Relaxed surfaces of Pd2Ti (I4/mmm)

Miller indices refer to the conventional cell with roughly a = 3.2 Å, c = 8.5 Å. A slab's termination, or an adsorbate's site, needn't be the most stable one. Unless it was free, the lattice is the bulk crystal's, which may come from another functional.

A (001) slab (4 Pd and 2 Ti atoms), relaxed in RPBE:
6
Lattice="3.2953 0 0 0 3.2953 0 0 0 21.8811" pbc="T T F"
Pd 0 0 7.356
Ti 1.648 1.648 8.818
Pd 0 0 10.149
Pd 1.648 1.648 11.733
Ti 0 0 13.063
Pd 1.648 1.648 14.525

A (001) slab with H added as an adsorbate (1 H, 16 Pd and 8 Ti atoms), relaxed in RPBE with the first 12 atoms held:
25
Lattice="6.5907 0 0 0 6.5907 0 0 0 21.8811" pbc="T T F"
Pd 0 0 6.106
Pd 3.295 0 6.106
Pd 0 3.295 6.106
Pd 3.295 3.295 6.106
Ti 1.648 1.648 7.568
Ti 4.943 1.648 7.568
Ti 1.648 4.943 7.568
Ti 4.943 4.943 7.568
Pd 0 0 8.899
Pd 3.295 0 8.899
Pd 0 3.295 8.899
Pd 3.295 3.295 8.899
Pd 1.63 1.648 10.494
Pd 4.96 1.648 10.494
Pd 1.601 4.943 10.496
Pd 4.99 4.943 10.496
Ti 3.295 3.309 11.755
Ti 3.295 6.577 11.755
Ti 0 0.023 11.897
Ti 0 3.272 11.897
Pd 1.854 1.648 13.31
Pd 4.737 1.648 13.31
Pd 1.737 4.943 13.279
Pd 4.854 4.943 13.279
H 0 1.648 13.374

A (001) slab with H added as an adsorbate (1 H, 16 Pd and 8 Ti atoms), relaxed in RPBE with the first 12 atoms held:
25
Lattice="6.5907 0 0 0 6.5907 0 0 0 21.8811" pbc="T T F"
Pd 0 0 6.106
Pd 3.295 0 6.106
Pd 0 3.295 6.106
Pd 3.295 3.295 6.106
Ti 1.648 1.648 7.568
Ti 4.943 1.648 7.568
Ti 1.648 4.943 7.568
Ti 4.943 4.943 7.568
Pd 0 0 8.899
Pd 3.295 0 8.899
Pd 0 3.295 8.899
Pd 3.295 3.295 8.899
Pd 1.646 1.646 10.495
Pd 4.945 1.646 10.495
Pd 1.647 4.944 10.485
Pd 4.944 4.944 10.485
Ti 3.295 0.009 11.815
Ti 0 3.287 11.812
Ti 3.295 3.3 11.832
Ti 0 6.572 11.856
Pd 1.586 1.611 13.269
Pd 5.005 1.611 13.269
Pd 1.699 4.908 13.279
Pd 4.892 4.908 13.279
H 0 0.686 13.79

A (001) slab with H added as an adsorbate (1 H, 16 Pd and 8 Ti atoms), relaxed in RPBE with the first 12 atoms held:
25
Lattice="6.5907 0 0 0 6.5907 0 0 0 21.8811" pbc="T T F"
Pd 0 0 6.106
Pd 3.295 0 6.106
Pd 0 3.295 6.106
Pd 3.295 3.295 6.106
Ti 1.648 1.648 7.568
Ti 4.943 1.648 7.568
Ti 1.648 4.943 7.568
Ti 4.943 4.943 7.568
Pd 0 0 8.899
Pd 3.295 0 8.899
Pd 0 3.295 8.899
Pd 3.295 3.295 8.899
Pd 1.655 1.655 10.498
Pd 4.933 1.658 10.491
Pd 1.658 4.933 10.491
Pd 4.932 4.932 10.486
Ti 3.292 0.006 11.809
Ti 0.006 3.292 11.809
Ti 6.578 6.578 11.814
Ti 3.299 3.299 11.898
Pd 1.581 1.581 13.267
Pd 4.997 1.619 13.272
Pd 4.924 4.924 13.281
Pd 1.619 4.997 13.272
H 0.281 0.281 13.751

A (001) slab with H added as an adsorbate (1 H, 16 Pd and 8 Ti atoms), relaxed in RPBE with the first 12 atoms held:
25
Lattice="6.5907 0 0 0 6.5907 0 0 0 21.8811" pbc="T T F"
Pd 0 0 6.106
Pd 3.295 0 6.106
Pd 0 3.295 6.106
Pd 3.295 3.295 6.106
Ti 1.648 1.648 7.568
Ti 4.943 1.648 7.568
Ti 1.648 4.943 7.568
Ti 4.943 4.943 7.568
Pd 0 0 8.899
Pd 3.295 0 8.899
Pd 0 3.295 8.899
Pd 3.295 3.295 8.899
Pd 1.666 1.666 10.495
Pd 4.925 1.666 10.495
Pd 1.666 4.925 10.495
Pd 4.925 4.925 10.495
Ti 0 0 11.779
Ti 3.295 0 11.808
Ti 0 3.295 11.808
Ti 3.295 3.295 11.952
Pd 1.59 1.59 13.274
Pd 5 1.59 13.274
Pd 1.59 5 13.274
Pd 5 5 13.274
H 0 0 13.722

A (001) slab with CO added as an adsorbate (1 C, 1 O, 16 Pd and 8 Ti atoms), relaxed in RPBE with the first 12 atoms held:
26
Lattice="6.5907 0 0 0 6.5907 0 0 0 21.8811" pbc="T T F"
Pd 0 0 6.106
Pd 3.295 0 6.106
Pd 0 3.295 6.106
Pd 3.295 3.295 6.106
Ti 1.648 1.648 7.568
Ti 4.943 1.648 7.568
Ti 1.648 4.943 7.568
Ti 4.943 4.943 7.568
Pd 0 0 8.899
Pd 3.295 0 8.899
Pd 0 3.295 8.899
Pd 3.295 3.295 8.899
Pd 1.618 1.618 10.505
Pd 4.972 1.618 10.503
Pd 1.618 4.972 10.503
Pd 4.972 4.972 10.502
Ti 3.296 3.296 11.696
Ti 6.59 3.296 11.821
Ti 3.296 6.59 11.821
Ti -0.001 0 12.047
Pd 1.771 1.771 13.287
Pd 4.814 1.767 13.285
Pd 1.767 4.815 13.285
Pd 4.818 4.818 13.283
C 0.03 0.03 14.16
O 0.038 0.038 15.344

A (001) slab with CO added as an adsorbate (1 C, 1 O, 16 Pd and 8 Ti atoms), relaxed in RPBE with the first 12 atoms held:
26
Lattice="6.5907 0 0 0 6.5907 0 0 0 21.8811" pbc="T T F"
Pd 0 0 6.106
Pd 3.295 0 6.106
Pd 0 3.295 6.106
Pd 3.295 3.295 6.106
Ti 1.648 1.648 7.568
Ti 4.943 1.648 7.568
Ti 1.648 4.943 7.568
Ti 4.943 4.943 7.568
Pd 0 0 8.899
Pd 3.295 0 8.899
Pd 0 3.295 8.899
Pd 3.295 3.295 8.899
Pd 1.656 1.647 10.531
Pd 4.934 1.647 10.531
Pd 1.673 4.942 10.472
Pd 4.918 4.942 10.472
Ti 3.295 0.006 11.843
Ti 0 3.322 11.783
Ti 3.295 3.288 11.843
Ti 0 6.56 11.782
Pd 1.406 1.643 13.339
Pd 5.185 1.643 13.339
Pd 1.663 4.941 13.269
Pd 4.928 4.941 13.269
C 0 1.621 14.903
O 0 1.598 16.073

A (001) slab with CO added as an adsorbate (1 C, 1 O, 16 Pd and 8 Ti atoms), relaxed in RPBE with the first 12 atoms held:
26
Lattice="6.5907 0 0 0 6.5907 0 0 0 21.8811" pbc="T T F"
Pd 0 0 6.106
Pd 3.295 0 6.106
Pd 0 3.295 6.106
Pd 3.295 3.295 6.106
Ti 1.648 1.648 7.568
Ti 4.943 1.648 7.568
Ti 1.648 4.943 7.568
Ti 4.943 4.943 7.568
Pd 0 0 8.899
Pd 3.295 0 8.899
Pd 0 3.295 8.899
Pd 3.295 3.295 8.899
Pd 1.648 1.648 10.472
Pd 4.943 1.648 10.468
Pd 4.943 4.943 10.472
Pd 1.648 4.943 10.58
Ti 3.315 0.019 11.818
Ti 6.571 0.019 11.818
Ti 3.314 3.277 11.818
Ti 6.572 3.277 11.818
Pd 1.648 1.647 13.249
Pd 4.943 4.943 13.249
Pd 4.943 1.648 13.303
Pd 1.648 4.945 13.329
C 1.648 4.949 15.271
O 1.648 4.954 16.425
